Relaxed structures from a DFT study of interstitial H in amorphous In-Sn-Zn oxide (In:Sn:Zn = 3:1:2)

They can include metastable forms and reference structures, such as a clean host or a free molecule. Learned potentials proposed many of the starting structures, and made any amorphous part.

A periodic cell (In30O85Sn10Zn20), relaxed in r2SCAN:
145
Lattice="12.2567 0 0 0 12.2567 0 0 0 12.2567" pbc="T T T"
O 7.813 3.417 0.12
Zn 2.653 3.269 0.186
O 9.705 6.122 0.22
In 11.556 10.313 0.204
O 9.416 0.897 0.317
Zn 7.793 7.134 0.258
O 11.126 3.364 0.612
O 6.001 6.392 0.692
O 0.145 12.251 0.793
O 0.965 9.017 0.854
Sn 7.647 1.443 1.112
Sn 9.37 4.324 1.146
O 0.141 6.294 1.083
Sn 6.11 4.33 1.234
In 4.795 9.788 1.294
O 3.808 0.847 1.573
Zn 10.378 7.464 1.58
O 2.982 6.525 1.667
O 10.291 9.638 1.656
In 10.902 1.199 1.806
In 2.025 11.938 1.765
In 8.107 9.79 1.914
O 1.997 3.49 1.988
In 0.141 4.38 2.055
O 6.24 2.512 2.225
O 7.798 5.006 2.158
O 7.582 12.02 2.244
Sn 1.29 7.555 2.264
O 8.524 7.632 2.254
O 3.107 10.277 2.311
O 9.164 2.462 2.453
Zn 5.82 6.956 2.61
O 6.092 8.976 2.627
O 10.465 4.913 2.937
O 5.197 5.04 2.899
In 3.189 4.829 3.187
O 11.604 7.843 3.185
In 4.813 1.236 3.345
O 11.8 2.539 3.353
O 10.595 12.03 3.491
O 1.627 0.483 3.615
O 1.101 5.662 3.66
Zn 8.268 6.219 3.686
In 10.824 9.822 3.751
O 2.289 8.168 3.906
Zn 1.614 2.36 3.954
O 8.443 10.111 4.006
O 3.612 2.812 4.111
In 8.417 0.026 4.243
Sn 9.993 3.193 4.226
In 3.07 10.183 4.35
O 0.604 10.256 4.441
Zn 6.738 3.234 4.524
In 11.303 6.224 4.498
O 6.548 6.919 4.451
O 4.553 11.775 4.513
Zn 0.027 12.213 4.549
O 6.586 1.295 4.659
O 8.316 4.296 4.748
In 6.709 9.024 4.753
O 9.45 6.805 5.301
O 4.658 9.015 5.305
O 9.394 1.631 5.351
O 3.533 5.44 5.359
In 2.087 6.888 5.494
O 10.879 4.317 5.694
O 1.539 3.006 5.894
O 10.658 9.682 5.889
In 5.512 6.052 6.008
O 5.619 3.865 6.072
In 3.605 3.276 6.237
In 5.567 0.204 6.268
O 0.161 6.483 6.257
O 2.638 10.599 6.43
In 0.591 9.852 6.525
O 8.135 11.8 6.452
O 0.366 12.197 6.492
O 7.504 8.752 6.633
In 9.003 5.156 6.682
Zn 2.277 0.206 6.769
In 0.393 4.404 6.834
O 3.83 1.265 6.91
In 9.495 8.229 6.947
Zn 9.935 11.071 6.995
O 2.342 8.148 7.12
Sn 4.073 9.312 7.218
Sn 8.668 1.425 7.353
O 7.039 5.663 7.468
O 8.604 3.38 7.625
O 4.851 7.354 7.614
O 5.417 10.773 7.578
O 6.637 1.411 7.662
Zn 6.585 3.575 7.75
Zn 7.328 10.298 7.818
O 10.316 0.439 7.904
O 9.887 6.513 8.137
O 12.057 8.812 8.113
In 12.176 1.231 8.168
O 1.69 5.609 8.208
Zn 12.249 6.907 8.313
O 9.333 9.802 8.467
O 0.127 3.274 8.578
O 3.587 3.398 8.702
O 1.767 0.502 8.84
In 3.089 7.039 8.902
Zn 3.502 1.458 8.959
In 6.446 6.83 9.098
O 3.624 9.292 9.277
Zn 1.922 4.059 9.375
O 8.641 1.568 9.63
O 6.79 8.803 9.559
Zn 11.203 9.613 9.599
O 6.364 3.278 9.661
In 6.635 1.018 9.809
O 7.277 11.232 9.787
O 4.668 0.197 9.906
O 4.655 6.065 10.046
O 11.798 6.131 10.049
Zn 4.749 4.086 10.211
In 5.317 10.227 10.174
Zn 8.165 3.446 10.301
Sn 9.815 6.31 10.284
O 11.726 1.306 10.397
O 9.835 4.274 10.361
Sn 8.48 9.681 10.463
O 7.822 6.285 10.562
O 10.017 8.305 10.643
Zn 9.868 0.539 10.686
In 11.64 3.414 10.708
O 0.502 10.361 10.672
O 2.218 7.197 10.85
In 1.223 0.214 10.883
O 10.099 10.883 10.948
O 1.306 4.181 11.22
O 2.829 1.723 11.297
In 2.241 9.291 11.332
Zn 0.743 6.149 11.526
Sn 4.357 0.49 11.937
O 6.217 1.366 11.91
O 4.192 8.671 11.939
O 2.694 11.365 11.95
In 4.048 6.559 12.075
O 5.472 11.068 12.128
O 4.441 4.223 12.216
O 7.689 9.143 12.234

A periodic cell (HIn30O85Sn10Zn20, charge -1), relaxed in r2SCAN:
146
Lattice="12.2567 0 0 0 12.2567 0 0 0 12.2567" pbc="T T T"
Zn 2.645 3.311 0.07
O 7.789 3.445 0.104
O 4.434 4.277 0.073
Zn 7.808 7.158 0.146
O 9.678 6.141 0.209
In 11.521 10.226 0.199
O 9.358 0.918 0.278
O 11.086 3.322 0.611
O 6.057 6.42 0.635
O 0.892 8.913 0.781
O 0.1 12.152 0.827
Sn 7.617 1.475 1.115
Sn 9.363 4.33 1.125
O 0.088 6.289 1.063
Sn 6.131 4.39 1.25
In 4.662 9.957 1.317
O 2.929 6.556 1.633
Zn 10.289 7.478 1.604
O 4.246 0.208 1.735
In 10.859 1.188 1.747
O 10.225 9.63 1.659
In 2.083 12.059 1.714
In 8.037 9.834 1.883
O 2.005 3.54 1.997
In 0.137 4.387 1.99
O 7.826 5.004 2.179
O 7.583 12.045 2.231
O 6.253 2.572 2.3
Sn 1.23 7.546 2.252
O 8.414 7.652 2.255
O 2.88 10.202 2.299
O 9.129 2.451 2.445
Zn 5.976 7.077 2.531
O 6.031 9.108 2.609
O 10.479 4.899 2.913
O 5.236 5.178 2.865
In 3.226 4.919 3.093
O 11.543 7.854 3.182
O 11.77 2.495 3.314
In 4.804 1.244 3.394
O 10.546 12.051 3.455
O 1.651 0.588 3.583
O 1.054 5.694 3.628
Zn 8.288 6.215 3.703
In 10.797 9.848 3.731
Zn 1.618 2.493 3.845
O 2.179 8.158 3.932
O 3.659 2.866 4.038
O 8.422 10.134 3.992
In 8.409 0.028 4.247
Sn 10.011 3.182 4.203
Zn 6.792 3.207 4.332
In 2.967 10.114 4.324
Zn 12.234 0.072 4.44
O 6.586 6.977 4.43
O 0.555 10.351 4.401
In 11.327 6.203 4.491
O 6.549 1.177 4.653
O 8.361 4.288 4.721
In 6.713 9.05 4.751
O 4.124 12.007 4.752
O 3.584 5.536 5.183
O 9.361 1.643 5.344
O 9.48 6.81 5.291
O 4.658 9.126 5.272
In 2.072 6.863 5.501
O 1.566 3.105 5.746
O 10.894 4.297 5.686
O 5.755 3.853 5.853
In 5.543 6.022 5.93
O 10.632 9.741 5.869
Zn 2.478 0.289 5.976
In 3.652 3.407 6.131
In 5.52 0.264 6.342
O 0.17 6.436 6.282
O 0.525 0.096 6.354
O 2.577 10.56 6.427
In 0.53 10.041 6.51
O 8.134 11.827 6.496
O 7.53 8.795 6.626
In 9.018 5.145 6.657
In 0.402 4.354 6.848
In 9.518 8.243 6.931
O 3.769 1.379 6.953
Zn 9.9 11.087 7.021
O 2.384 8.056 7.159
Sn 4.041 9.31 7.206
Sn 8.698 1.438 7.375
O 7.048 5.644 7.409
Zn 6.559 3.583 7.644
O 4.909 7.361 7.551
O 5.377 10.794 7.571
O 6.638 1.451 7.665
O 8.624 3.393 7.654
H 3.914 4.221 7.728
O 10.402 0.469 7.845
Zn 7.298 10.322 7.814
O 12.056 8.861 8.034
O 9.853 6.523 8.112
In 0.061 1.145 8.159
O 1.706 5.538 8.25
Zn 0.102 6.965 8.273
O 9.358 9.809 8.467
O 0.186 3.203 8.577
Zn 3.403 1.33 8.868
In 3.176 6.949 8.871
O 1.737 0.364 9.04
In 6.479 6.825 9.033
O 3.659 9.236 9.268
Zn 1.938 4.043 9.424
O 6.81 8.8 9.535
O 8.63 1.552 9.6
O 6.393 3.316 9.594
Zn 11.213 9.587 9.579
O 7.259 11.256 9.738
In 6.595 1.059 9.816
O 4.631 0.218 9.956
O 3.338 2.925 9.964
O 4.727 6.037 10.046
O 11.827 6.259 10.001
Zn 8.202 3.498 10.181
Sn 9.849 6.334 10.237
In 5.31 10.185 10.184
Zn 4.831 4.062 10.335
O 11.701 1.264 10.43
O 9.884 4.293 10.352
Sn 8.48 9.713 10.435
O 7.856 6.262 10.49
O 10.011 8.322 10.634
Zn 9.855 0.532 10.669
In 11.636 3.334 10.711
O 0.471 10.287 10.682
O 2.272 7.135 10.82
In 1.166 0.129 11.013
O 10.083 10.891 10.954
O 1.191 4.208 11.307
In 2.236 9.219 11.305
Zn 0.729 6.178 11.514
O 6.153 1.43 11.932
O 2.759 11.201 11.914
Sn 4.368 0.415 11.976
O 4.197 8.681 11.991
In 4.077 6.587 12.082
O 5.568 11.029 12.076
O 2.546 1.392 12.243
O 7.722 9.143 12.199

A periodic cell (HIn30O85Sn10Zn20, charge -1), relaxed in HSE06:
146
Lattice="12.2567 0 0 0 12.2567 0 0 0 12.2567" pbc="T T T"
Zn 2.64 3.306 0.06
O 7.786 3.447 0.119
O 4.445 4.274 0.074
Zn 7.803 7.155 0.099
O 9.65 6.13 0.206
In 11.513 10.247 0.228
O 9.373 0.94 0.299
O 11.065 3.35 0.613
O 6.064 6.403 0.613
O 0.876 8.922 0.835
O 0.097 12.161 0.829
Sn 7.627 1.481 1.127
Sn 9.349 4.335 1.141
O 0.066 6.294 1.059
Sn 6.131 4.384 1.254
In 4.667 9.937 1.319
O 2.888 6.531 1.618
Zn 10.271 7.464 1.618
O 4.255 0.231 1.726
O 10.229 9.63 1.68
In 2.096 12.062 1.697
In 10.856 1.186 1.774
In 8.05 9.822 1.89
O 1.986 3.561 1.991
In 0.121 4.399 1.983
O 7.814 5.002 2.187
O 7.617 12.052 2.229
O 6.256 2.568 2.295
Sn 1.207 7.521 2.265
O 8.398 7.647 2.272
O 2.917 10.238 2.319
O 9.126 2.466 2.449
Zn 6.051 7.072 2.508
O 6.047 9.115 2.599
O 5.223 5.192 2.833
O 10.47 4.907 2.92
In 3.225 4.924 3.074
O 11.53 7.847 3.2
O 11.747 2.509 3.305
In 4.79 1.243 3.397
O 1.619 0.608 3.524
O 10.553 12.043 3.47
O 1.037 5.703 3.614
Zn 8.294 6.199 3.728
In 10.804 9.842 3.747
Zn 1.619 2.5 3.827
O 2.168 8.159 3.923
O 3.662 2.871 4.023
O 8.41 10.136 3.993
In 8.409 0.021 4.246
Sn 10.009 3.189 4.205
Zn 6.804 3.181 4.343
In 2.965 10.11 4.33
Zn 0.002 0.06 4.443
O 6.581 6.97 4.439
O 0.553 10.346 4.422
In 11.328 6.198 4.502
O 6.529 1.149 4.648
O 8.366 4.281 4.73
In 6.712 9.037 4.739
O 4.089 12.032 4.769
O 3.586 5.545 5.156
O 9.334 1.652 5.324
O 9.489 6.795 5.306
O 4.668 9.15 5.263
In 2.084 6.867 5.49
O 1.57 3.132 5.727
O 10.896 4.292 5.689
O 5.751 3.845 5.848
In 5.542 6.003 5.926
O 10.635 9.721 5.88
Zn 2.492 0.268 6.04
In 3.647 3.411 6.111
In 5.501 0.28 6.346
O 0.193 6.421 6.271
O 0.539 0.089 6.375
O 2.582 10.531 6.428
In 0.533 10.053 6.517
O 8.157 11.833 6.493
O 7.529 8.812 6.61
In 9.018 5.138 6.664
In 0.409 4.354 6.844
In 9.492 8.242 6.923
O 3.772 1.398 6.975
Zn 9.907 11.082 7.032
O 2.418 8.035 7.149
Sn 4.059 9.295 7.193
Sn 8.702 1.433 7.362
O 7.045 5.638 7.406
O 4.922 7.352 7.534
O 5.378 10.797 7.549
O 8.623 3.38 7.636
Zn 6.564 3.573 7.642
O 6.652 1.433 7.661
H 3.902 4.249 7.691
O 10.414 0.491 7.812
Zn 7.307 10.341 7.798
O 9.832 6.532 8.1
O 12.11 8.894 8.056
In 0.058 1.15 8.173
O 1.708 5.559 8.258
Zn 0.138 6.988 8.266
O 9.36 9.802 8.466
O 0.185 3.202 8.563
Zn 3.398 1.354 8.897
In 3.186 6.966 8.878
In 6.475 6.832 9.019
O 1.728 0.381 9.057
O 3.703 9.225 9.242
Zn 1.911 4.059 9.429
O 6.811 8.798 9.543
O 8.637 1.537 9.594
O 6.399 3.298 9.597
Zn 11.217 9.558 9.602
O 7.26 11.25 9.731
In 6.61 1.058 9.814
O 4.645 0.236 9.963
O 3.334 2.967 9.956
O 4.728 6.055 10.046
O 11.815 6.296 9.992
In 5.317 10.212 10.134
Zn 8.213 3.484 10.185
Sn 9.846 6.332 10.213
Zn 4.843 4.075 10.331
O 9.896 4.298 10.32
O 11.705 1.266 10.436
Sn 8.476 9.707 10.429
O 7.862 6.261 10.454
O 9.983 8.31 10.618
Zn 9.856 0.526 10.693
In 11.62 3.324 10.724
O 0.465 10.274 10.728
O 2.268 7.147 10.82
In 1.165 0.118 11.018
O 10.072 10.876 10.969
O 1.161 4.202 11.307
In 2.211 9.204 11.386
Zn 0.718 6.177 11.503
O 6.185 1.378 11.938
O 2.746 11.2 11.925
Sn 4.382 0.401 11.978
O 4.146 8.65 12.05
O 5.525 10.99 12.049
In 4.075 6.574 12.094
O 2.572 1.384 12.216
O 7.749 9.148 12.203

A periodic cell (HIn30O85Sn10Zn20, charge +1), relaxed in r2SCAN:
146
Lattice="12.2567 0 0 0 12.2567 0 0 0 12.2567" pbc="T T T"
O 7.714 9.12 0.042
O 9.568 6.026 0.141
Zn 2.643 3.279 0.239
O 7.744 3.471 0.212
O 9.384 0.925 0.345
In 11.589 10.328 0.278
Zn 7.806 7.142 0.419
O 11.045 3.449 0.564
O 6.007 6.397 0.717
O 0.994 9.044 0.945
O 0.178 12.253 0.919
O 12.252 6.368 1.079
Sn 7.617 1.424 1.174
Sn 6.051 4.349 1.329
Sn 9.311 4.317 1.263
In 4.891 9.775 1.274
O 3.841 0.832 1.612
O 2.837 6.405 1.59
Zn 10.456 7.423 1.571
O 10.33 9.626 1.712
In 10.869 1.18 1.826
In 2.076 11.926 1.872
O 1.927 3.463 2.026
In 0.1 4.406 2.009
In 8.168 9.789 1.967
O 7.744 5.038 2.247
O 6.233 2.53 2.304
Sn 1.273 7.535 2.286
O 8.635 7.607 2.283
O 3.219 10.281 2.337
O 7.605 11.997 2.3
O 9.139 2.482 2.482
Zn 5.804 6.984 2.661
O 6.149 8.967 2.666
O 5.11 5.129 2.932
O 10.446 4.918 2.962
In 3.12 4.835 3.22
O 11.767 2.536 3.334
O 11.647 7.834 3.254
In 4.775 1.274 3.393
O 10.58 12.025 3.519
O 1.06 5.64 3.648
Zn 8.295 6.233 3.735
O 1.677 0.516 3.765
In 10.881 9.791 3.795
Zn 1.542 2.436 3.945
O 2.393 8.046 3.897
O 3.573 2.848 4.137
O 8.493 10.083 4.064
Sn 9.999 3.183 4.267
In 3.133 10.016 4.341
In 8.435 12.25 4.315
O 0.665 10.227 4.431
In 11.313 6.212 4.534
O 6.578 6.901 4.492
Zn 12.235 12.192 4.546
Zn 6.793 3.138 4.626
O 6.563 1.204 4.673
O 4.295 11.917 4.662
O 8.318 4.278 4.796
In 6.815 8.974 4.831
O 9.472 6.837 5.338
O 4.768 9.042 5.336
O 9.342 1.652 5.382
O 3.504 5.421 5.42
In 2.071 6.878 5.558
O 10.882 4.325 5.705
Zn 2.506 0.229 5.817
O 1.506 3.012 5.91
O 10.738 9.722 5.932
In 5.503 6.002 6.004
O 5.627 3.829 6.091
In 5.578 0.24 6.348
In 3.583 3.293 6.285
O 0.16 6.464 6.297
O 2.695 10.569 6.392
O 0.57 12.214 6.4
O 8.199 11.802 6.527
In 0.666 9.921 6.59
In 8.991 5.193 6.675
O 7.588 8.736 6.727
O 3.787 1.26 6.864
In 0.375 4.396 6.883
In 9.607 8.268 7.011
Zn 10.018 11.102 7.05
O 2.354 8.163 7.148
Sn 4.1 9.327 7.233
Sn 8.76 1.426 7.445
O 7.031 5.629 7.478
O 4.844 7.342 7.598
O 5.469 10.777 7.617
O 6.699 1.484 7.661
O 8.763 3.425 7.733
O 10.508 0.507 7.789
Zn 6.641 3.569 7.775
Zn 7.413 10.343 7.836
In 0.151 1.186 8.08
O 12.046 8.78 8.138
O 9.915 6.509 8.162
O 1.649 5.623 8.289
Zn 12.253 6.878 8.396
O 9.405 9.848 8.528
O 0.138 3.238 8.605
O 3.524 3.326 8.686
Zn 3.445 1.308 8.832
In 3.072 7.068 8.93
O 1.77 0.384 9.011
H 9.455 3.761 9.116
In 6.392 6.862 9.059
O 3.677 9.282 9.285
Zn 1.908 4.032 9.421
O 8.706 1.435 9.544
O 6.822 8.77 9.647
Zn 11.23 9.632 9.648
O 6.302 3.282 9.683
O 7.299 11.236 9.8
O 4.723 0.259 9.906
In 6.704 1.089 9.859
O 4.619 6.042 10.047
O 9.675 4.106 10.057
O 11.713 5.917 10.115
In 5.346 10.306 10.092
Zn 4.628 4.041 10.194
Sn 9.766 6.313 10.263
O 7.764 6.054 10.445
O 11.718 1.337 10.496
Sn 8.484 9.7 10.519
Zn 7.74 4.055 10.616
Zn 9.904 0.542 10.719
In 11.614 3.429 10.697
O 9.983 8.265 10.652
O 0.493 10.344 10.749
O 2.154 7.237 10.85
In 1.201 0.26 10.994
O 10.1 10.869 11.043
O 1.295 4.19 11.275
O 2.838 1.743 11.377
In 2.251 9.313 11.409
Zn 0.735 6.144 11.548
Sn 4.35 0.495 11.944
O 6.225 1.368 11.961
O 4.157 8.622 12.016
O 2.689 11.379 12.021
In 4.033 6.532 12.086
O 5.467 11.062 12.083
O 4.436 4.229 12.245

A periodic cell (HIn30O85Sn10Zn20, charge +1), relaxed in HSE06:
146
Lattice="12.2567 0 0 0 12.2567 0 0 0 12.2567" pbc="T T T"
O 7.749 9.133 0.044
O 9.549 6.024 0.128
Zn 2.643 3.29 0.23
O 7.742 3.475 0.212
In 11.575 10.341 0.302
O 9.396 0.944 0.362
Zn 7.813 7.154 0.431
O 11.037 3.486 0.554
O 6.016 6.385 0.7
O 0.168 12.246 0.949
O 0.963 9.025 0.98
O 12.248 6.361 1.081
Sn 7.622 1.431 1.171
Sn 6.056 4.346 1.326
Sn 9.306 4.322 1.257
In 4.865 9.782 1.283
O 3.875 0.786 1.617
O 2.825 6.404 1.589
Zn 10.455 7.414 1.589
O 10.331 9.648 1.742
In 10.853 1.158 1.863
In 2.083 11.941 1.876
O 1.915 3.478 2.024
In 0.086 4.407 2.005
In 8.173 9.79 1.97
O 7.743 5.037 2.238
O 6.222 2.517 2.259
Sn 1.259 7.511 2.301
O 8.633 7.611 2.287
O 7.637 12.016 2.299
O 3.208 10.292 2.355
O 9.138 2.501 2.475
Zn 5.813 6.979 2.645
O 6.143 8.972 2.643
O 5.094 5.133 2.896
O 10.441 4.923 2.961
In 3.116 4.841 3.207
O 11.743 2.538 3.325
O 11.639 7.826 3.266
In 4.777 1.287 3.389
O 10.573 12.022 3.549
O 1.054 5.642 3.63
Zn 8.293 6.226 3.74
O 1.66 0.53 3.751
In 10.887 9.786 3.811
Zn 1.543 2.448 3.929
O 2.358 8.05 3.908
O 3.583 2.857 4.121
O 8.459 10.089 4.06
Sn 9.992 3.194 4.257
In 3.13 10.008 4.344
In 8.431 12.247 4.316
In 11.317 6.206 4.539
O 6.567 6.902 4.487
O 0.645 10.232 4.457
Zn 12.243 12.191 4.564
O 6.544 1.195 4.672
Zn 6.824 3.109 4.711
O 4.272 11.941 4.665
O 8.323 4.283 4.803
In 6.802 8.97 4.812
O 9.478 6.821 5.343
O 4.769 9.055 5.322
O 9.299 1.676 5.359
O 3.519 5.431 5.398
In 2.086 6.873 5.565
O 10.884 4.319 5.699
Zn 2.515 0.22 5.819
O 1.523 3.065 5.883
O 10.726 9.699 5.94
In 5.513 6 6.005
O 5.617 3.835 6.115
In 5.552 0.255 6.348
In 3.584 3.298 6.261
O 0.179 6.445 6.283
O 2.699 10.546 6.382
O 0.588 12.218 6.422
O 8.219 11.814 6.521
In 0.67 9.939 6.595
In 9 5.187 6.681
O 7.573 8.755 6.704
O 3.778 1.28 6.867
In 0.371 4.394 6.882
In 9.565 8.266 6.993
O 2.387 8.146 7.145
Zn 10.018 11.095 7.06
Sn 4.115 9.316 7.218
Sn 8.76 1.423 7.434
O 7.041 5.635 7.468
O 6.707 1.475 7.649
O 4.861 7.334 7.584
O 5.467 10.783 7.582
O 10.518 0.53 7.742
O 8.763 3.416 7.723
Zn 6.654 3.57 7.79
Zn 7.413 10.361 7.818
In 0.146 1.175 8.107
O 9.912 6.526 8.147
O 12.109 8.823 8.157
O 1.656 5.642 8.283
Zn 0.01 6.907 8.38
O 9.403 9.835 8.521
O 0.139 3.23 8.593
O 3.522 3.333 8.709
Zn 3.441 1.322 8.842
In 3.082 7.085 8.937
O 1.764 0.399 9.036
In 6.394 6.865 9.049
H 9.485 3.751 9.121
O 3.727 9.269 9.255
Zn 1.895 4.049 9.402
O 8.707 1.401 9.524
O 6.316 3.269 9.692
O 6.824 8.759 9.662
Zn 11.232 9.614 9.664
O 7.293 11.221 9.787
O 4.73 0.266 9.911
In 6.71 1.08 9.851
O 9.706 4.096 10.048
O 4.623 6.062 10.05
O 11.707 5.95 10.1
In 5.352 10.309 10.071
Zn 4.648 4.055 10.187
Sn 9.77 6.318 10.247
O 7.785 6.036 10.389
O 11.728 1.328 10.504
Sn 8.482 9.695 10.509
Zn 7.762 4.053 10.613
O 9.967 8.261 10.634
Zn 9.903 0.538 10.737
In 11.62 3.409 10.706
O 2.153 7.247 10.847
O 0.487 10.336 10.796
In 1.208 0.245 11.009
O 10.09 10.857 11.049
O 1.281 4.184 11.263
O 2.836 1.713 11.423
Zn 0.728 6.145 11.538
In 2.217 9.293 11.485
Sn 4.359 0.478 11.945
O 6.25 1.314 11.954
O 2.678 11.368 12.039
In 4.038 6.528 12.094
O 4.11 8.605 12.071
O 5.432 11.027 12.062
O 4.442 4.236 12.244

A periodic cell (HIn30O85Sn10Zn20, charge +1), relaxed in r2SCAN:
146
Lattice="12.2567 0 0 0 12.2567 0 0 0 12.2567" pbc="T T T"
O 7.674 9.137 0.014
Zn 2.606 3.296 0.217
O 7.732 3.49 0.206
O 9.607 6.066 0.178
O 9.357 0.95 0.319
Zn 7.797 7.147 0.338
In 11.58 10.332 0.26
O 11.04 3.406 0.603
O 6.002 6.405 0.715
O 0.16 0.006 0.903
O 0.985 9.048 0.926
O 0.028 6.355 1.066
Sn 7.601 1.447 1.167
Sn 9.309 4.335 1.25
Sn 6.049 4.365 1.314
In 4.876 9.799 1.263
O 3.821 0.837 1.604
O 2.874 6.456 1.621
Zn 10.423 7.44 1.553
O 10.3 9.638 1.681
In 10.855 1.221 1.794
In 8.135 9.794 1.943
In 2.053 11.931 1.862
O 1.922 3.49 2.016
In 0.088 4.417 2.013
O 6.221 2.552 2.316
O 7.744 5.026 2.261
Sn 1.262 7.547 2.279
O 8.582 7.632 2.254
O 3.198 10.285 2.325
O 7.571 12.012 2.276
O 9.117 2.48 2.494
Zn 5.804 6.994 2.649
O 6.115 8.985 2.667
O 5.119 5.125 2.934
O 10.433 4.923 2.965
In 3.12 4.856 3.208
O 11.617 7.844 3.217
In 4.752 1.278 3.383
O 11.754 2.539 3.354
O 10.545 12.057 3.488
O 1.051 5.658 3.648
Zn 8.29 6.265 3.704
O 1.674 0.54 3.751
In 10.852 9.816 3.756
Zn 1.528 2.46 3.939
O 2.336 8.08 3.917
O 8.468 10.106 4.039
O 3.558 2.859 4.123
In 8.413 0.015 4.282
Sn 9.982 3.192 4.272
In 3.147 10.019 4.328
O 0.617 10.276 4.384
Zn 6.739 3.176 4.533
In 11.311 6.23 4.519
O 6.572 6.909 4.487
Zn 12.208 12.24 4.505
O 6.548 1.219 4.66
O 4.285 11.918 4.653
O 8.295 4.265 4.827
In 6.804 8.986 4.817
O 9.463 6.864 5.295
O 4.757 9.038 5.34
O 9.325 1.656 5.4
O 3.499 5.443 5.399
In 2.061 6.888 5.568
O 10.86 4.354 5.701
Zn 2.5 0.239 5.792
O 1.485 3.05 5.898
O 10.703 9.735 5.888
In 5.493 6.02 5.998
O 5.597 3.84 6.051
In 5.576 0.254 6.333
In 3.554 3.311 6.264
O 0.141 6.49 6.301
O 2.667 10.564 6.366
O 0.557 12.254 6.365
In 0.624 9.983 6.535
O 8.149 11.791 6.513
In 8.961 5.248 6.642
O 7.582 8.717 6.704
O 3.78 1.276 6.846
In 0.344 4.417 6.893
In 9.611 8.279 6.997
Zn 9.981 11.086 7.027
O 2.361 8.148 7.176
Sn 4.08 9.336 7.236
Sn 8.739 1.367 7.424
O 7.012 5.566 7.494
O 6.702 1.54 7.637
O 4.873 7.352 7.602
O 5.45 10.795 7.602
O 8.907 3.415 7.717
O 10.492 0.476 7.786
Zn 6.508 3.571 7.767
Zn 7.374 10.297 7.837
In 0.131 1.188 8.071
O 9.826 6.525 8.139
O 12.021 8.843 8.081
O 1.694 5.607 8.248
Zn 0.086 6.962 8.358
O 9.379 9.858 8.511
O 0.131 3.236 8.598
H 9.275 3.579 8.633
O 3.546 3.334 8.702
Zn 3.432 1.319 8.817
In 3.109 7.046 8.929
O 1.76 0.388 8.991
In 6.422 6.86 9.067
O 3.675 9.298 9.286
Zn 1.896 4.023 9.409
O 8.699 1.472 9.517
O 6.815 8.803 9.595
Zn 11.214 9.624 9.636
O 6.342 3.314 9.688
O 7.288 11.264 9.802
O 4.719 0.285 9.896
In 6.697 1.113 9.869
O 11.773 6.108 10.036
O 9.729 4.219 10.126
O 4.651 6.046 10.052
In 5.337 10.321 10.101
Zn 4.65 4.047 10.216
Sn 9.8 6.303 10.248
O 11.699 1.315 10.468
O 7.77 6.11 10.5
Sn 8.474 9.712 10.503
Zn 7.842 4.056 10.581
O 9.961 8.278 10.638
Zn 9.879 0.541 10.699
In 11.552 3.398 10.691
O 0.486 10.336 10.731
O 2.193 7.22 10.854
In 1.189 0.254 10.976
O 10.089 10.88 11.026
O 1.233 4.181 11.247
O 2.809 1.752 11.369
In 2.249 9.311 11.39
Zn 0.728 6.149 11.521
Sn 4.328 0.515 11.935
O 6.198 1.406 11.959
O 4.169 8.646 11.993
O 2.678 11.383 12.006
In 4.033 6.552 12.085
O 5.46 11.094 12.082
O 4.414 4.241 12.246
